Relaxed structures from a DFT study of an adlayer of acac on Ni(111)

They can include metastable forms and reference structures, such as a clean host or a free molecule. Learned potentials proposed many of the starting structures, and made any amorphous part.

A slab (C20H28Ni100O8, net moment 61.7 μB), relaxed in rev-vdW-DF2 with the first 50 atoms held:
156
Lattice="12.3637 0 0 -6.1818 10.7072 0 0 0 27.5" pbc="T T F"
Ni 0 0 6
Ni 2.473 0 6
Ni 4.946 0 6
Ni 7.418 0 6
Ni 9.891 0 6
Ni -1.236 2.141 6
Ni 1.236 2.141 6
Ni 3.709 2.141 6
Ni 6.182 2.141 6
Ni 8.655 2.141 6
Ni -2.473 4.283 6
Ni 0 4.283 6
Ni 2.473 4.283 6
Ni 4.946 4.283 6
Ni 7.418 4.283 6
Ni -3.709 6.424 6
Ni -1.236 6.424 6
Ni 1.236 6.424 6
Ni 3.709 6.424 6
Ni 6.182 6.424 6
Ni -4.946 8.566 6
Ni -2.473 8.566 6
Ni 0 8.566 6
Ni 2.473 8.566 6
Ni 4.946 8.566 6
Ni 0 1.428 8.019
Ni 2.473 1.428 8.019
Ni 4.946 1.428 8.019
Ni 7.418 1.428 8.019
Ni 9.891 1.428 8.019
Ni -1.236 3.569 8.019
Ni 1.236 3.569 8.019
Ni 3.709 3.569 8.019
Ni 6.182 3.569 8.019
Ni 8.655 3.569 8.019
Ni -2.473 5.71 8.019
Ni 0 5.71 8.019
Ni 2.473 5.71 8.019
Ni 4.946 5.71 8.019
Ni 7.418 5.71 8.019
Ni -3.709 7.852 8.019
Ni -1.236 7.852 8.019
Ni 1.236 7.852 8.019
Ni 3.709 7.852 8.019
Ni 6.182 7.852 8.019
Ni -4.946 9.993 8.019
Ni -2.473 9.993 8.019
Ni 0 9.993 8.019
Ni 2.473 9.993 8.019
Ni 4.946 9.993 8.019
Ni 1.241 0.71 10.03
Ni 3.718 0.712 10.049
Ni 8.663 0.714 10.035
Ni 11.131 0.727 10.009
Ni 4.93 2.848 10.03
Ni -0.016 2.87 10.025
Ni 2.476 2.864 10.024
Ni 9.866 2.877 10.05
Ni -1.249 4.998 10.028
Ni 1.229 4.994 10.013
Ni 6.177 5.005 10.038
Ni 8.654 4.994 10.027
Ni -0.007 7.132 10.001
Ni 2.476 7.124 10.044
Ni 7.405 7.131 10.037
Ni -3.707 9.297 10.034
Ni -1.24 9.301 10.039
Ni 1.247 9.293 10.022
Ni 3.716 9.296 10.022
Ni 6.182 9.296 10.017
Ni 6.183 0.696 10.079
Ni 7.409 2.83 10.06
Ni 3.687 5.003 10.068
Ni 4.942 7.116 10.066
Ni -2.464 7.156 10.057
Ni 0.051 8.532 11.947
Ni 1.204 2.136 11.956
Ni 11.104 2.175 11.976
Ni 4.943 4.289 11.98
Ni 7.405 4.266 11.987
Ni 1.223 6.444 11.997
Ni 8.64 6.439 11.994
Ni 2.495 8.546 11.977
Ni 4.96 8.543 11.969
Ni 7.411 8.563 11.965
Ni 2.434 0.017 12.118
Ni 8.633 2.117 12.113
Ni 3.65 2.167 12.085
Ni 6.17 2.172 12.057
Ni -0.014 4.25 12.059
Ni 2.459 4.275 12.081
Ni 9.85 4.313 12.12
Ni -1.244 6.443 12.087
Ni -2.47 8.554 12.061
Ni 1.316 10.647 12.112
Ni -6.172 10.699 12.072
Ni 3.78 10.657 12.078
Ni 3.726 6.423 12.167
Ni 6.178 6.413 12.172
Ni -1.132 10.634 12.151
O 5.368 1.312 13.61
C 9.871 1.287 13.731
C 0.007 5.542 13.685
O -2.064 9.588 13.666
O 11.983 0.224 13.922
O 1.848 4.031 13.895
H 0.77 6.336 13.908
C 10.668 0.064 13.999
O 7.722 0.299 14.005
C 2.993 1.019 13.95
C 4.195 1.843 13.994
H 10.469 2.192 13.961
C 0.555 4.213 14.045
O -2.334 5.001 13.958
O 3.388 6.617 14.046
C -3.18 10.27 14
C 8.466 1.364 14.133
C -1.37 5.907 14.062
O 6.561 6.419 14.052
H 2.128 1.48 14.434
H -4.336 8.555 14.606
H 5.027 3.707 14.662
H 4.663 8.811 14.822
H 0.062 2.308 14.945
H 2.983 9.455 14.871
C 4.325 2.936 15.016
H 8.636 3.33 15.017
H -0.838 7.787 15.002
C -4.084 9.563 14.975
C 4.044 9.707 14.968
C 8.06 2.404 15.144
H 6.988 2.612 15.071
C -0.06 3.383 15.146
C -1.549 6.959 15.122
H -2.565 7.36 15.103
H -5.014 10.118 15.134
H 3.363 3.407 15.231
H -1.12 3.611 15.303
C 6.235 6.198 15.267
C 3.684 6.451 15.274
H 8.243 5.53 15.637
C 4.95 6.212 15.839
H 4.737 2.494 15.942
H -3.541 9.459 15.933
H 1.892 7.417 15.959
H 4.233 10.081 15.994
H 0.493 3.614 16.075
H 1.869 5.647 16.083
H -1.378 6.482 16.107
H 8.264 1.997 16.153
C 7.404 5.959 16.201
C 2.502 6.538 16.219
H 7.738 6.921 16.626
H 4.941 6.053 16.919
H 7.13 5.302 17.038
H 2.804 6.602 17.271

A slab (C20H28Ni100O8, net moment 62.5 μB), relaxed in rev-vdW-DF2 with the first 50 atoms held:
156
Lattice="12.3637 0 0 -6.1818 10.7072 0 0 0 27.5" pbc="T T F"
Ni 0 0 6
Ni 2.473 0 6
Ni 4.946 0 6
Ni 7.418 0 6
Ni 9.891 0 6
Ni -1.236 2.141 6
Ni 1.236 2.141 6
Ni 3.709 2.141 6
Ni 6.182 2.141 6
Ni 8.655 2.141 6
Ni -2.473 4.283 6
Ni 0 4.283 6
Ni 2.473 4.283 6
Ni 4.946 4.283 6
Ni 7.418 4.283 6
Ni -3.709 6.424 6
Ni -1.236 6.424 6
Ni 1.236 6.424 6
Ni 3.709 6.424 6
Ni 6.182 6.424 6
Ni -4.946 8.566 6
Ni -2.473 8.566 6
Ni 0 8.566 6
Ni 2.473 8.566 6
Ni 4.946 8.566 6
Ni 0 1.428 8.019
Ni 2.473 1.428 8.019
Ni 4.946 1.428 8.019
Ni 7.418 1.428 8.019
Ni 9.891 1.428 8.019
Ni -1.236 3.569 8.019
Ni 1.236 3.569 8.019
Ni 3.709 3.569 8.019
Ni 6.182 3.569 8.019
Ni 8.655 3.569 8.019
Ni -2.473 5.71 8.019
Ni 0 5.71 8.019
Ni 2.473 5.71 8.019
Ni 4.946 5.71 8.019
Ni 7.418 5.71 8.019
Ni -3.709 7.852 8.019
Ni -1.236 7.852 8.019
Ni 1.236 7.852 8.019
Ni 3.709 7.852 8.019
Ni 6.182 7.852 8.019
Ni -4.946 9.993 8.019
Ni -2.473 9.993 8.019
Ni 0 9.993 8.019
Ni 2.473 9.993 8.019
Ni 4.946 9.993 8.019
Ni 1.235 0.734 10.036
Ni 3.729 0.698 10.041
Ni 6.17 0.71 10.023
Ni 8.645 0.719 9.999
Ni 11.127 0.732 10.026
Ni 2.472 2.856 10.017
Ni 4.963 2.855 10.019
Ni 7.42 2.863 10.022
Ni 1.228 4.994 10.021
Ni 3.7 4.987 10.032
Ni -2.467 7.125 10.037
Ni 0.001 7.15 10.01
Ni 2.462 7.133 10.023
Ni 4.959 7.144 10.05
Ni 7.421 7.129 10.033
Ni -3.718 9.275 10.015
Ni 1.232 9.3 10.018
Ni 3.72 9.271 10.018
Ni 6.169 9.276 10.032
Ni -0.014 2.858 10.072
Ni 9.891 2.854 10.092
Ni -1.246 4.977 10.056
Ni 6.196 5.017 10.06
Ni 8.65 4.981 10.103
Ni -1.268 9.276 10.064
Ni 3.692 10.696 11.949
Ni 0.005 -0.001 11.989
Ni 2.468 0.003 11.984
Ni 3.717 2.128 11.972
Ni 6.133 2.148 12.05
Ni 8.649 2.103 12.011
Ni -0.004 4.259 12.036
Ni 4.919 4.306 11.986
Ni -3.673 6.387 12.037
Ni 3.7 6.43 11.984
Ni -1.218 6.459 11.992
Ni 1.292 6.475 12.035
Ni 0.004 8.592 11.986
Ni 2.468 8.575 11.977
Ni 7.386 8.603 12.043
Ni 1.273 2.09 12.062
Ni 2.52 4.297 12.053
Ni 7.372 4.276 12.119
Ni 6.163 6.471 12.143
Ni -2.511 8.55 12.093
Ni 4.903 8.619 12.124
Ni -1.273 10.683 12.141
Ni 1.247 10.699 12.059
Ni 11.107 2.096 12.165
Ni 9.88 4.23 12.163
O 0.013 5.855 13.457
O 1.366 3.488 13.555
O -3.319 7.575 13.628
C 7.258 1.454 13.727
O 6.864 3.811 13.939
C -4.563 8.091 13.907
O -0.496 10.309 13.922
C 6.933 0.047 14.019
H 8.306 1.737 13.991
C 6.347 2.59 14.002
C 6.774 7.029 14.033
O 11.31 1.677 14.058
O -2.47 4.444 14.086
O 4.842 8.442 14.081
C 5.404 7.305 14.344
H 7.157 6.065 14.389
H -3.718 9.935 14.62
H 4.405 3.186 14.666
H 1.636 8.902 14.691
C 1.217 3.611 14.848
C 0.059 5.821 14.769
H 3.575 6.257 14.81
H 2.712 10.308 14.813
H 4.74 1.437 14.899
C 5.172 2.444 14.934
C -4.539 9.248 14.878
H -5.491 9.79 14.866
C 1.674 9.977 14.923
H 1.514 1.52 15.129
H -0.207 7.908 15.147
C 10.713 1.673 15.193
C 9.592 3.967 15.224
H 5.08 5.336 15.183
C 4.612 6.328 15.174
H -1.682 6.968 15.164
C 0.666 4.757 15.438
C -0.625 6.942 15.473
H 4.779 10.259 15.48
C 1.658 2.454 15.69
C 9.883 2.675 15.718
H 8.881 5.922 15.791
H 2.731 2.54 15.927
H -4.363 8.86 15.902
H 5.516 2.659 15.965
H 1.361 10.123 15.975
C 11.009 0.477 16.073
C 8.877 4.9 16.185
H 4.577 6.718 16.208
H 7.831 4.572 16.293
H 12.033 0.556 16.469
H 0.618 4.771 16.528
H 1.105 2.417 16.638
H -0.549 6.853 16.564
H 9.507 2.48 16.725
H 10.317 0.409 16.923
H 9.343 4.883 17.181

A slab (C25H35Ni100O10, net moment 63.5 μB), relaxed in rev-vdW-DF2 with the first 50 atoms held:
170
Lattice="12.3637 0 0 -6.1818 10.7072 0 0 0 27.5" pbc="T T F"
Ni 0 0 6
Ni 2.473 0 6
Ni 4.946 0 6
Ni 7.418 0 6
Ni 9.891 0 6
Ni -1.236 2.141 6
Ni 1.236 2.141 6
Ni 3.709 2.141 6
Ni 6.182 2.141 6
Ni 8.655 2.141 6
Ni -2.473 4.283 6
Ni 0 4.283 6
Ni 2.473 4.283 6
Ni 4.946 4.283 6
Ni 7.418 4.283 6
Ni -3.709 6.424 6
Ni -1.236 6.424 6
Ni 1.236 6.424 6
Ni 3.709 6.424 6
Ni 6.182 6.424 6
Ni -4.946 8.566 6
Ni -2.473 8.566 6
Ni 0 8.566 6
Ni 2.473 8.566 6
Ni 4.946 8.566 6
Ni 0 1.428 8.019
Ni 2.473 1.428 8.019
Ni 4.946 1.428 8.019
Ni 7.418 1.428 8.019
Ni 9.891 1.428 8.019
Ni -1.236 3.569 8.019
Ni 1.236 3.569 8.019
Ni 3.709 3.569 8.019
Ni 6.182 3.569 8.019
Ni 8.655 3.569 8.019
Ni -2.473 5.71 8.019
Ni 0 5.71 8.019
Ni 2.473 5.71 8.019
Ni 4.946 5.71 8.019
Ni 7.418 5.71 8.019
Ni -3.709 7.852 8.019
Ni -1.236 7.852 8.019
Ni 1.236 7.852 8.019
Ni 3.709 7.852 8.019
Ni 6.182 7.852 8.019
Ni -4.946 9.993 8.019
Ni -2.473 9.993 8.019
Ni 0 9.993 8.019
Ni 2.473 9.993 8.019
Ni 4.946 9.993 8.019
Ni 1.228 0.713 10.002
Ni 3.713 0.739 10.024
Ni 11.106 0.725 10.049
Ni -0.01 2.848 10.018
Ni 9.871 2.839 10.043
Ni 2.474 2.851 10.029
Ni 4.948 2.856 10.018
Ni -1.232 4.999 10.03
Ni 1.236 4.976 10.047
Ni 3.698 5.012 9.991
Ni 6.19 5.009 10.007
Ni -2.45 7.13 10.047
Ni 2.478 7.14 9.993
Ni 7.423 7.133 10.028
Ni -3.704 9.278 10.008
Ni 1.21 9.296 10.022
Ni 3.714 9.291 10.014
Ni 6.182 9.273 10.044
Ni 6.183 0.732 10.068
Ni 8.635 0.701 10.103
Ni 7.415 2.835 10.087
Ni 8.672 5 10.055
Ni 0.021 7.126 10.055
Ni 4.962 7.149 10.103
Ni -1.246 9.268 10.054
Ni 4.946 4.342 11.908
Ni 2.434 8.588 11.913
Ni 0.033 0.023 11.993
Ni 2.463 0.033 11.975
Ni 4.881 0.012 11.985
Ni 1.236 2.114 12.011
Ni 11.146 2.106 12.05
Ni 0.033 4.259 12.008
Ni 7.411 4.281 11.984
Ni 9.865 4.276 12.025
Ni 1.309 6.4 12.037
Ni 8.669 6.381 12.028
Ni 3.715 6.502 12.029
Ni -2.487 8.607 12.046
Ni 7.388 8.613 12.006
Ni 9.857 0.001 12.073
Ni 8.598 2.122 12.148
Ni 2.464 4.218 12.076
Ni -1.181 6.407 12.075
Ni 6.193 6.456 12.117
Ni -0.052 8.564 12.071
Ni 4.932 8.598 12.11
Ni 3.68 2.136 12.155
Ni 6.114 2.174 12.157
Ni 1.153 10.689 12.152
H 0.858 8.15 13.439
O -1.403 3.578 13.518
O -3.775 7.805 13.483
C 3.854 4.019 13.672
H 4.781 4.679 13.656
O 2.728 6.139 13.702
O 4.293 9.708 13.681
O 9.105 1.556 13.99
O 5.53 2.375 13.997
C 2.672 4.815 13.983
O 6.449 5.875 13.998
O -0.928 6.336 14.006
C 4.238 2.661 14.098
O 0.773 10.64 14.082
C -0.008 8.455 14.177
O 0.244 1.395 14.473
H -2.765 5.493 14.613
H 8.577 4.059 14.724
C -4.037 8.078 14.745
C -1.715 3.643 14.796
H 0.734 5.006 14.838
C -0.579 7.297 14.764
H -2.563 9.613 14.778
C 0.223 9.719 14.762
H -4.24 10.179 14.821
H 2.449 1.718 14.911
C 3.967 9.62 14.938
H 1.442 3.396 15.032
C 1.665 4.462 15.027
C 9.491 4.531 15.123
H 3.867 7.5 15.088
C 8.9 1.099 15.157
C 3.501 1.894 15.163
C 6.784 6.149 15.193
C -3.551 9.404 15.212
H 3.998 0.93 15.291
H 5.438 8.203 15.519
C -0.231 1.764 15.578
H 7.155 2.257 15.576
C 7.615 7.228 15.58
C 4.351 8.343 15.611
C 3.291 10.605 15.647
C -1.099 2.881 15.776
H 6.16 4.241 15.939
H 2.05 4.754 16.024
C 8.038 1.886 16.115
H 3.552 2.446 16.122
H 5.851 0.441 16.247
H 9.378 4.695 16.204
C -0.746 7.041 16.242
C -0.172 10.069 16.174
C 6.148 5.292 16.262
H -3.53 9.485 16.308
H 5.09 5.584 16.377
H -0.724 5.956 16.407
H 8.601 2.741 16.509
H -1.074 9.543 16.501
H -1.727 7.406 16.592
H 7.629 7.474 16.644
H -6.038 10.609 16.59
H 4.068 8.335 16.673
H 3.098 10.377 16.697
C 0.167 0.976 16.818
H -1.438 3.058 16.798
H 0.038 7.518 16.843
H 0.647 9.791 16.859
H 7.73 1.278 16.973
H 1.206 1.236 17.087
H 6.648 5.39 17.235
H -0.479 1.183 17.681

A slab (C25H35Ni100O10, net moment 63 μB), relaxed in rev-vdW-DF2 with the first 50 atoms held:
170
Lattice="12.3637 0 0 -6.1818 10.7072 0 0 0 27.5" pbc="T T F"
Ni 0 0 6
Ni 2.473 0 6
Ni 4.946 0 6
Ni 7.418 0 6
Ni 9.891 0 6
Ni -1.236 2.141 6
Ni 1.236 2.141 6
Ni 3.709 2.141 6
Ni 6.182 2.141 6
Ni 8.655 2.141 6
Ni -2.473 4.283 6
Ni 0 4.283 6
Ni 2.473 4.283 6
Ni 4.946 4.283 6
Ni 7.418 4.283 6
Ni -3.709 6.424 6
Ni -1.236 6.424 6
Ni 1.236 6.424 6
Ni 3.709 6.424 6
Ni 6.182 6.424 6
Ni -4.946 8.566 6
Ni -2.473 8.566 6
Ni 0 8.566 6
Ni 2.473 8.566 6
Ni 4.946 8.566 6
Ni 0 1.428 8.019
Ni 2.473 1.428 8.019
Ni 4.946 1.428 8.019
Ni 7.418 1.428 8.019
Ni 9.891 1.428 8.019
Ni -1.236 3.569 8.019
Ni 1.236 3.569 8.019
Ni 3.709 3.569 8.019
Ni 6.182 3.569 8.019
Ni 8.655 3.569 8.019
Ni -2.473 5.71 8.019
Ni 0 5.71 8.019
Ni 2.473 5.71 8.019
Ni 4.946 5.71 8.019
Ni 7.418 5.71 8.019
Ni -3.709 7.852 8.019
Ni -1.236 7.852 8.019
Ni 1.236 7.852 8.019
Ni 3.709 7.852 8.019
Ni 6.182 7.852 8.019
Ni -4.946 9.993 8.019
Ni -2.473 9.993 8.019
Ni 0 9.993 8.019
Ni 2.473 9.993 8.019
Ni 4.946 9.993 8.019
Ni 3.703 0.692 10.004
Ni 8.63 0.715 10.03
Ni 11.121 0.737 10.019
Ni 2.46 2.845 10.046
Ni 0.002 2.856 10.05
Ni 4.936 2.85 10.003
Ni 7.417 2.886 10.029
Ni 9.897 2.865 10.006
Ni 1.223 4.985 10.038
Ni 6.172 4.995 10.031
Ni 8.646 5.011 10.05
Ni -2.466 7.114 10.041
Ni 0.002 7.141 10.031
Ni 2.495 7.123 10.038
Ni -3.717 9.266 10.012
Ni -1.219 9.279 10.016
Ni 1.238 9.289 10.036
Ni 3.714 9.281 9.994
Ni 6.181 9.293 10.044
Ni 1.236 0.716 10.052
Ni 6.192 0.725 10.063
Ni -1.218 5.005 10.056
Ni 3.696 5.005 10.101
Ni 4.942 7.117 10.068
Ni 7.411 7.14 10.068
Ni -2.436 8.549 11.939
Ni 9.867 0.001 11.96
Ni 12.291 0.003 12.046
Ni 3.73 2.079 11.976
Ni 6.198 2.145 12.028
Ni 8.659 2.158 11.964
Ni 4.889 4.226 12.014
Ni 9.878 4.291 11.976
Ni 1.27 6.43 11.963
Ni 2.502 8.568 11.968
Ni 4.928 8.568 11.983
Ni -3.664 10.641 12.022
Ni -1.217 10.682 12.01
Ni 1.294 2.069 12.09
Ni 11.049 2.18 12.106
Ni 2.461 4.274 12.057
Ni 7.455 4.321 12.147
Ni -1.185 6.428 12.118
Ni 6.184 6.396 12.067
Ni -3.666 6.455 12.112
Ni -0.001 8.586 12.055
Ni 7.37 8.557 12.058
Ni 7.442 0.013 12.153
Ni -0.029 4.293 12.171
Ni 3.706 6.441 12.267
H 0.74 8.185 13.49
O 3.684 0.822 13.637
O 5.637 3.217 13.594
O 1.861 3.297 13.636
O 0.3 1.044 13.655
O -4.21 9.367 13.655
C 6.756 5.299 13.887
C -0.739 1.85 13.971
C -0.54 3.303 13.976
C 6.758 3.852 13.988
C 0.761 3.938 14.067
H 5.715 5.663 14.081
O -3.683 6.642 14.111
O -1.119 6.552 14.059
O 1.067 10.682 14.101
O 3.909 6.28 14.23
C -0.098 8.649 14.172
H 2.497 8.535 14.266
H 4.2 8.948 14.336
H -1.334 3.86 14.486
H 10.262 0.318 14.641
H 7.716 2.062 14.673
H 1.487 5.872 14.721
C 7.75 6.045 14.684
C -0.844 7.58 14.753
C 0.378 9.849 14.781
C 3.398 0.864 14.91
C 3.378 8.501 14.927
C -4.431 9.7 14.877
C 10.663 1.282 14.981
C 7.612 3.113 14.97
H 6.379 8.227 15.047
H 8.603 3.581 15.05
C 1.042 4.958 15.138
H 9.824 1.958 15.157
C 3.733 7.082 15.233
H 3.674 2.947 15.251
H 5.933 9.87 15.537
C -3.638 10.654 15.534
C 6.738 9.122 15.569
C 3.967 1.989 15.701
H 5.063 1.979 15.655
H 0.142 5.21 15.706
H 1.797 4.52 15.812
H 3.194 9.113 15.822
H 11.197 1.134 15.939
H 7.115 3.157 15.959
C 7.637 6.119 16.176
C -1.316 7.542 16.181
C 0.199 10.201 16.235
H 6.809 0.486 16.417
H -1.816 6.583 16.355
H -2.032 8.358 16.369
O 4.906 4.593 16.479
H 6.593 6.279 16.473
H -0.86 10.208 16.526
H 2.325 0.125 16.589
H 7.929 5.153 16.617
C 3.843 6.717 16.578
H 8.288 6.907 16.569
H 6.939 8.894 16.625
H 3.646 1.96 16.75
H -0.482 7.653 16.888
H 0.717 9.467 16.873
C 4.3 5.47 17.122
H 3.534 7.479 17.296
C 4.034 5.229 18.605
H 3.178 4.541 18.699
H 4.903 4.732 19.059
H 3.795 6.147 19.159

A slab (C25H35Ni100O10, net moment 62.9 μB), relaxed in rev-vdW-DF2 with the first 50 atoms held:
170
Lattice="12.3637 0 0 -6.1818 10.7072 0 0 0 27.5" pbc="T T F"
Ni 0 0 6
Ni 2.473 0 6
Ni 4.946 0 6
Ni 7.418 0 6
Ni 9.891 0 6
Ni -1.236 2.141 6
Ni 1.236 2.141 6
Ni 3.709 2.141 6
Ni 6.182 2.141 6
Ni 8.655 2.141 6
Ni -2.473 4.283 6
Ni 0 4.283 6
Ni 2.473 4.283 6
Ni 4.946 4.283 6
Ni 7.418 4.283 6
Ni -3.709 6.424 6
Ni -1.236 6.424 6
Ni 1.236 6.424 6
Ni 3.709 6.424 6
Ni 6.182 6.424 6
Ni -4.946 8.566 6
Ni -2.473 8.566 6
Ni 0 8.566 6
Ni 2.473 8.566 6
Ni 4.946 8.566 6
Ni 0 1.428 8.019
Ni 2.473 1.428 8.019
Ni 4.946 1.428 8.019
Ni 7.418 1.428 8.019
Ni 9.891 1.428 8.019
Ni -1.236 3.569 8.019
Ni 1.236 3.569 8.019
Ni 3.709 3.569 8.019
Ni 6.182 3.569 8.019
Ni 8.655 3.569 8.019
Ni -2.473 5.71 8.019
Ni 0 5.71 8.019
Ni 2.473 5.71 8.019
Ni 4.946 5.71 8.019
Ni 7.418 5.71 8.019
Ni -3.709 7.852 8.019
Ni -1.236 7.852 8.019
Ni 1.236 7.852 8.019
Ni 3.709 7.852 8.019
Ni 6.182 7.852 8.019
Ni -4.946 9.993 8.019
Ni -2.473 9.993 8.019
Ni 0 9.993 8.019
Ni 2.473 9.993 8.019
Ni 4.946 9.993 8.019
Ni 1.238 0.717 10.047
Ni 3.701 0.693 10.003
Ni 6.199 0.731 10.038
Ni 8.629 0.712 10.032
Ni 11.114 0.735 10.014
Ni 2.455 2.846 10.039
Ni 4.929 2.845 10.008
Ni 0 2.86 10.038
Ni 7.412 2.885 10.035
Ni 9.89 2.866 9.999
Ni -1.224 5.008 10.044
Ni 1.222 4.997 10.031
Ni 6.171 4.987 10.027
Ni -2.469 7.117 10.032
Ni 0.004 7.142 10.029
Ni -3.715 9.279 10.026
Ni -1.213 9.268 9.992
Ni 3.704 9.275 10.031
Ni 6.178 9.291 10.036
Ni 3.693 4.999 10.086
Ni 8.638 5.013 10.052
Ni 4.944 7.117 10.055
Ni 7.415 7.146 10.05
Ni 2.498 7.151 10.091
Ni 1.263 9.279 10.092
Ni -2.429 8.562 11.93
Ni -1.208 10.675 11.934
Ni 9.864 0.015 11.964
Ni 3.72 2.064 11.989
Ni 6.168 2.144 12.039
Ni 8.652 2.153 11.962
Ni 4.884 4.21 12.013
Ni 2.446 4.269 12.042
Ni 9.872 4.296 11.967
Ni 1.254 6.432 11.973
Ni 6.191 6.383 12.025
Ni 4.951 8.554 11.981
Ni 7.373 8.558 12.048
Ni 6.118 10.704 12.017
Ni 7.416 0.032 12.147
Ni 1.288 2.078 12.071
Ni 11.043 2.187 12.077
Ni -0.04 4.312 12.14
Ni -1.201 6.433 12.104
Ni -3.674 6.468 12.096
Ni -0.001 8.574 12.054
Ni -3.644 10.649 12.07
Ni 7.462 4.296 12.159
Ni 3.703 6.404 12.198
Ni 2.545 8.564 12.217
O 0.32 1.065 13.596
O 1.8 3.366 13.637
H 0.699 8.27 13.554
O 5.584 3.212 13.653
O -4.349 9.258 13.723
O 3.357 0.812 13.773
C -0.745 1.828 13.924
C -0.614 3.283 13.915
C 6.874 5.225 13.881
H 5.887 5.769 13.869
C 6.743 3.801 14.017
C 0.663 3.973 14.024
O -1.162 6.553 14.044
O 6.947 0.1 14.054
O 3.925 6.051 14.131
O -3.679 6.697 14.102
C -0.223 8.687 14.141
O 2.944 8.961 14.186
H -1.432 3.805 14.423
H 10.321 0.239 14.547
H 7.654 1.974 14.671
C 7.873 5.953 14.677
C -0.937 7.601 14.726
C 0.066 9.96 14.705
H 1.374 5.87 14.816
H 5.539 9.317 14.813
C 10.7 1.199 14.924
C -4.738 9.596 14.896
C 2.983 0.832 15.009
C 7.598 3.026 14.977
H 8.607 3.455 15.031
C 0.855 4.96 15.145
H 9.847 1.843 15.154
H 6.398 7.867 15.282
C 3.801 6.273 15.379
C 2.975 8.662 15.423
C 6.381 8.955 15.426
H 4.496 2.237 15.537
H 2.859 2.866 15.534
H -0.095 5.23 15.61
C -4.059 10.601 15.607
C 3.464 1.995 15.82
H 4.834 4.417 15.761
H 11.271 1.018 15.855
H 1.486 4.466 15.903
H 7.148 3.063 15.99
C 3.278 7.416 15.995
H 2.302 10.656 15.983
C -0.398 10.401 16.067
H 6.061 0.742 16.219
C 7.902 5.876 16.184
C -1.405 7.559 16.156
H -1.486 10.295 16.166
C 4.293 5.187 16.319
H -2.224 8.279 16.315
H -1.779 6.553 16.371
C 2.776 9.782 16.438
H 8.733 5.224 16.5
H 6.193 9.191 16.483
H 1.821 0.083 16.639
H 6.975 5.463 16.594
H 8.091 6.873 16.603
H 3.439 4.712 16.826
H 3.756 10.084 16.839
H 3.381 1.817 16.902
H -0.593 7.802 16.857
H 0.061 9.795 16.859
H 4.927 5.615 17.109
H 3.258 7.386 17.087
H 2.182 9.427 17.292
